Relaxed structures: Imm2 Cu2SnTe3(010) on Pm-3m HoHg(110)

3 cells of Cu2SnTe3(010) on 4 of HoHg(110), with [10-1] along [001]; the film is strained by −1.0% and −2.8% in the plane and +1.7% along its normal. The learned potential PET-MAD placed the film on the substrate, for up to three pairs of terminations. DFT then relaxed up to 6 Å on each side of the interface, with the rest of the substrate held and the rest of the film rigid, and the same atoms of each slab alone.

The interface (12 Cu, 20 Hg, 20 Ho, 6 Sn and 18 Te atoms), relaxed in r2SCAN+rVV10:
76
Lattice="7.32 0 0 0 10.352 0 0 0 38.4" pbc="T T F"
Hg 1.825 2.58 6.809
Hg 5.485 2.58 6.809
Ho 3.658 5.166 6.824
Ho 7.318 5.166 6.824
Hg 1.825 7.756 6.809
Hg 5.485 7.756 6.809
Ho 3.658 10.342 6.824
Ho 7.318 10.342 6.824
Hg 1.828 5.172 9.434
Hg 5.488 5.172 9.434
Hg 1.828 10.348 9.434
Hg 5.488 10.348 9.434
Ho 0.003 2.581 9.461
Ho 3.663 2.581 9.461
Ho 0.003 7.757 9.461
Ho 3.663 7.757 9.461
Ho 0 0 12.093
Ho 3.66 0 12.093
Hg 1.83 2.588 12.093
Hg 5.49 2.588 12.093
Ho 0 5.176 12.093
Ho 3.66 5.176 12.093
Hg 1.83 7.764 12.093
Hg 5.49 7.764 12.093
Hg 1.964 5.252 14.539
Ho 3.655 2.486 14.616
Hg 5.301 5.217 14.617
Hg 1.705 0.041 14.746
Ho 3.59 7.896 14.655
Hg 5.523 10.327 14.848
Ho 7.261 2.734 14.881
Ho 7.158 7.659 14.888
Hg 0.206 5.193 16.877
Hg 2.279 2.901 17.144
Hg 2.075 7.586 17.128
Ho 0.015 0.01 17.338
Hg 5.309 2.423 17.367
Ho 3.786 10.11 17.491
Ho 4.519 5.573 17.575
Te 5.848 8.242 18.928
Ho 7.253 3.426 19.414
Te 1.808 0.957 19.503
Te 2.255 5.312 19.553
Cu 4.439 3.796 19.906
Cu 5.755 5.819 20.151
Cu 0.251 9.443 20.385
Sn 4.336 10.046 22.053
Te 4.073 2.619 22.366
Sn 1.988 6.593 22.389
Sn 6.904 3.057 22.453
Te 6.495 5.92 22.625
Te 1.45 9.393 22.635
Cu 2.964 3.262 24.676
Te 5.263 9.345 24.727
Cu 5.323 6.807 24.805
Cu 0.334 10.162 24.849
Te 0.6 2.339 24.927
Te 3.007 5.783 24.915
Te 4.221 2.344 26.72
Te 6.661 5.795 26.72
Te 1.781 9.246 26.72
Cu 6.567 3.273 26.84
Cu 1.687 6.724 26.84
Cu 4.127 10.175 26.84
Te 0.312 2.53 29.041
Te 2.752 5.981 29.041
Te 5.192 9.431 29.041
Sn 3.067 3.168 29.128
Sn 5.507 6.619 29.128
Sn 0.627 10.07 29.128
Cu 3.754 0.111 30.821
Cu 6.194 3.562 30.821
Cu 1.314 7.012 30.821
Te 4.066 2.477 31.59
Te 6.506 5.928 31.59
Te 1.626 9.379 31.59

The strained slab of Imm2 Cu2SnTe3(010) alone (12 Cu, 6 Sn and 18 Te atoms), relaxed in r2SCAN+rVV10:
36
Lattice="7.32 0 0 0 10.352 0 0 0 25.6" pbc="T T F"
Te 0.438 2.441 7.036
Te 2.878 5.891 7.036
Te 5.318 9.342 7.036
Cu 0.114 0.082 7.817
Cu 2.554 3.532 7.817
Cu 4.994 6.983 7.817
Sn 6.736 3.152 9.475
Sn 1.856 6.603 9.475
Sn 4.296 10.054 9.475
Te 3.981 2.511 9.597
Te 6.421 5.962 9.597
Te 1.541 9.412 9.597
Cu 2.917 3.266 11.788
Cu 5.356 6.716 11.788
Cu 0.476 10.167 11.788
Te 0.572 2.336 11.869
Te 3.012 5.787 11.869
Te 5.452 9.238 11.869
Te 4.242 2.321 13.736
Te 6.682 5.772 13.736
Te 1.802 9.223 13.736
Cu 6.587 3.25 13.856
Cu 1.707 6.701 13.856
Cu 4.147 10.152 13.856
Te 0.333 2.507 16.057
Sn 3.087 3.146 16.145
Te 2.773 5.958 16.057
Sn 5.527 6.596 16.145
Te 5.213 9.409 16.057
Sn 0.647 10.047 16.145
Cu 3.774 0.088 17.837
Cu 6.214 3.539 17.837
Cu 1.334 6.989 17.837
Te 4.086 2.455 18.607
Te 6.526 5.905 18.607
Te 1.646 9.356 18.607
